Relaxed structures: Fm-3m MgO(100) on Pnma BaCu2Se2(100)

10 cells of MgO(100) on 2 of BaCu2Se2(100), with [001] along [010]; the film is strained by +2.8% and −0.2% in the plane and −0.4% along its normal. The learned potential PET-MAD placed the film on the substrate, for up to three pairs of terminations. DFT then relaxed up to 6 Å on each side of the interface, with the rest of the substrate held and the rest of the film rigid, and the same atoms of each slab alone.

The interface (Ba20Cu40Mg90O90Se40), relaxed in r2SCAN+rVV10:
280
Lattice="4.1754 0 0 0 21.5032 0 0 0 56" pbc="T T F"
Ba 3.128 3.75 6.998
Ba 3.128 14.502 6.998
Se 1.042 5.989 7.293
Se 1.042 16.741 7.293
Cu 3.128 7.029 7.788
Cu 3.128 17.78 7.788
Cu 3.134 0.567 8.489
Se 1.043 1.842 8.543
Cu 3.134 11.319 8.489
Se 1.043 12.594 8.543
Se 3.13 9.015 9.047
Se 3.13 19.766 9.047
Cu 1.041 4.359 9.329
Cu 1.041 15.11 9.329
Cu 1.045 10.213 9.613
Cu 1.045 20.964 9.613
Se 3.13 4.92 10.399
Se 3.13 15.671 10.399
Ba 1.041 7.297 11.069
Ba 1.041 18.049 11.069
Ba 3.131 1.909 11.438
Ba 3.131 12.661 11.438
Se 1.044 10.331 12.102
Se 1.044 21.083 12.102
Cu 3.131 4.91 12.877
Cu 3.131 15.662 12.877
Cu 3.131 9.554 13.093
Cu 3.131 20.306 13.093
Se 1.044 3.554 13.41
Se 1.044 14.306 13.41
Se 3.131 7.198 13.822
Se 3.131 17.949 13.822
Cu 1.044 1.197 14.139
Cu 1.044 11.949 14.139
Cu 1.044 5.842 14.355
Cu 1.044 16.593 14.355
Se 3.131 0.42 15.13
Se 3.131 11.172 15.13
Ba 1.044 8.845 15.912
Ba 1.044 19.597 15.912
Ba 3.131 3.469 16.075
Ba 3.131 14.221 16.075
Se 1.044 5.796 16.857
Se 1.044 16.548 16.857
Cu 3.131 0.466 17.632
Cu 3.131 11.217 17.632
Cu 3.131 6.573 17.848
Cu 3.131 17.325 17.848
Se 1.044 1.822 18.165
Se 1.044 12.573 18.165
Se 3.131 8.93 18.577
Se 3.131 19.681 18.577
Cu 1.044 4.179 18.895
Cu 1.044 14.93 18.895
Cu 1.044 10.286 19.111
Cu 1.044 21.037 19.111
Se 3.131 4.955 19.885
Se 3.131 15.707 19.885
Ba 1.044 7.282 20.667
Ba 1.044 18.034 20.667
Ba 3.131 1.906 20.831
Ba 3.131 12.658 20.831
Se 1.044 10.331 21.613
Se 1.044 21.083 21.613
Cu 3.131 4.91 22.387
Cu 3.131 15.662 22.387
Cu 3.131 9.554 22.603
Cu 3.131 20.306 22.603
Se 1.044 3.554 22.921
Se 1.044 14.306 22.921
Se 3.131 7.198 23.333
Se 3.131 17.949 23.333
Cu 1.044 1.197 23.65
Cu 1.044 11.949 23.65
Cu 1.044 5.842 23.866
Cu 1.044 16.593 23.866
Se 3.132 0.431 24.622
Se 3.132 11.168 24.598
Ba 1.045 8.846 25.29
Ba 1.044 19.645 25.252
Ba 3.136 3.437 25.726
Ba 3.133 14.154 25.807
Se 1.05 5.821 26.316
Se 1.044 16.604 26.333
Cu 3.131 17.5 27.016
Cu 3.133 0.445 27.131
Cu 3.135 11.125 27.093
Cu 3.139 6.453 27.287
Se 1.046 1.63 27.714
Se 1.046 12.293 27.664
Se 3.139 8.816 28.175
Se 3.13 19.615 28.25
Cu 1.052 10.033 28.251
Cu 1.042 20.847 28.254
Cu 1.057 3.586 29.023
Cu 1.046 14.162 29.054
Se 3.144 4.626 29.335
Se 3.133 15.143 29.379
Ba 1.037 17.499 29.558
Ba 1.056 6.881 29.655
Mg 3.243 14.556 32.192
Mg 1.156 3.743 32.336
O 1.148 5.989 32.297
O 3.247 8.077 32.295
Mg 3.245 10.285 32.339
Mg 1.157 12.425 32.334
O 3.245 12.392 32.341
O 1.156 18.811 32.251
O 1.157 1.631 32.36
Mg 3.244 1.649 32.363
O 3.244 3.765 32.449
Mg 3.234 5.864 32.385
O 1.157 10.235 32.355
O 1.155 14.576 32.398
O 3.254 16.77 32.383
Mg 3.242 18.877 32.425
Mg 1.157 21.029 32.35
O 3.245 20.987 32.359
Mg 1.161 8.17 32.511
Mg 1.167 16.636 32.545
O 3.245 10.237 34.449
Mg 3.245 12.428 34.423
Mg 1.157 1.646 34.45
O 3.245 1.628 34.475
O 1.157 3.803 34.469
Mg 3.244 3.774 34.469
Mg 1.154 5.926 34.457
O 3.241 5.959 34.455
O 1.158 8.097 34.486
Mg 3.245 8.099 34.472
Mg 1.157 10.289 34.459
O 1.157 12.397 34.455
Mg 1.157 14.519 34.454
O 3.245 14.562 34.465
O 1.161 16.723 34.513
Mg 3.249 16.682 34.488
Mg 1.157 18.865 34.477
O 3.245 18.86 34.469
O 1.157 20.982 34.451
Mg 3.245 21.013 34.454
O 1.157 1.644 36.55
Mg 1.157 3.795 36.549
O 1.156 5.949 36.548
Mg 3.244 5.947 36.548
O 1.157 10.252 36.548
Mg 3.245 10.258 36.542
Mg 1.157 12.403 36.546
O 3.245 12.398 36.543
Mg 3.245 14.545 36.544
Mg 1.157 21.003 36.549
Mg 3.245 1.642 36.55
O 3.245 3.798 36.554
Mg 1.157 8.103 36.557
O 3.245 8.099 36.552
O 1.158 14.548 36.554
Mg 1.159 16.697 36.566
O 3.246 16.706 36.562
O 1.157 18.858 36.556
Mg 3.245 18.855 36.556
O 3.245 21 36.552
Mg 1.157 1.649 38.638
O 3.245 1.649 38.638
O 1.157 3.799 38.638
Mg 3.245 3.799 38.638
Mg 1.157 5.949 38.638
O 3.245 5.949 38.638
O 1.157 8.1 38.638
Mg 3.245 8.1 38.638
Mg 1.157 10.25 38.638
O 3.245 10.25 38.638
O 1.157 12.4 38.638
Mg 3.245 12.4 38.638
Mg 1.157 14.551 38.638
O 3.245 14.551 38.638
O 1.157 16.701 38.638
Mg 3.245 16.701 38.638
Mg 1.157 18.851 38.638
O 3.245 18.851 38.638
O 1.157 21.002 38.638
Mg 3.245 21.002 38.638
O 1.157 1.649 40.721
Mg 3.245 1.649 40.721
Mg 1.157 3.799 40.721
O 3.245 3.799 40.721
O 1.157 5.949 40.721
Mg 3.245 5.949 40.721
Mg 1.157 8.1 40.721
O 3.245 8.1 40.721
O 1.157 10.25 40.721
Mg 3.245 10.25 40.721
Mg 1.157 12.4 40.721
O 3.245 12.4 40.721
O 1.157 14.551 40.721
Mg 3.245 14.551 40.721
Mg 1.157 16.701 40.721
O 3.245 16.701 40.721
O 1.157 18.851 40.721
Mg 3.245 18.851 40.721
Mg 1.157 21.002 40.721
O 3.245 21.002 40.721
Mg 1.157 1.649 42.804
O 3.245 1.649 42.804
O 1.157 3.799 42.804
Mg 3.245 3.799 42.804
Mg 1.157 5.949 42.804
O 3.245 5.949 42.804
O 1.157 8.1 42.804
Mg 3.245 8.1 42.804
Mg 1.157 10.25 42.804
O 3.245 10.25 42.804
O 1.157 12.4 42.804
Mg 3.245 12.4 42.804
Mg 1.157 14.551 42.804
O 3.245 14.551 42.804
O 1.157 16.701 42.804
Mg 3.245 16.701 42.804
Mg 1.157 18.851 42.804
O 3.245 18.851 42.804
O 1.157 21.002 42.804
Mg 3.245 21.002 42.804
O 1.156 1.647 44.873
Mg 3.244 1.647 44.89
Mg 1.156 3.798 44.89
O 3.244 3.797 44.873
O 1.156 5.948 44.873
Mg 3.244 5.948 44.89
Mg 1.156 8.098 44.89
O 3.244 8.098 44.873
O 1.156 10.248 44.873
Mg 3.244 10.249 44.89
Mg 1.156 12.399 44.89
O 3.244 12.399 44.873
O 1.156 14.549 44.873
Mg 3.244 14.549 44.89
Mg 1.156 16.7 44.89
O 3.244 16.699 44.873
O 1.156 18.85 44.873
Mg 3.244 18.85 44.89
Mg 1.156 21 44.89
O 3.244 21 44.873
Mg 1.156 1.648 46.972
O 3.243 1.646 46.954
O 1.155 3.796 46.954
Mg 3.244 3.798 46.972
Mg 1.156 5.949 46.972
O 3.243 5.947 46.954
O 1.155 8.097 46.954
Mg 3.244 8.099 46.972
Mg 1.156 10.249 46.972
O 3.243 10.247 46.954
O 1.155 12.398 46.954
Mg 3.244 12.4 46.972
Mg 1.156 14.55 46.972
O 3.243 14.548 46.954
O 1.155 16.698 46.954
Mg 3.244 16.7 46.972
O 3.243 18.849 46.954
Mg 1.156 18.851 46.972
O 1.155 20.999 46.954
Mg 3.244 21.001 46.972
Mg 3.244 1.646 49.046
Mg 1.157 3.796 49.046
Mg 3.244 5.946 49.046
Mg 1.157 8.097 49.046
Mg 3.244 10.247 49.046
Mg 1.157 12.397 49.046
Mg 3.244 14.548 49.046
Mg 1.157 16.698 49.046
Mg 3.244 18.848 49.046
Mg 1.157 20.999 49.046
O 1.157 1.646 49.066
O 3.244 3.796 49.066
O 1.157 5.946 49.066
O 3.244 8.097 49.066
O 1.157 10.247 49.066
O 3.244 12.397 49.066
O 1.157 14.547 49.066
O 3.244 16.698 49.066
O 1.157 18.848 49.066
O 3.244 20.998 49.066
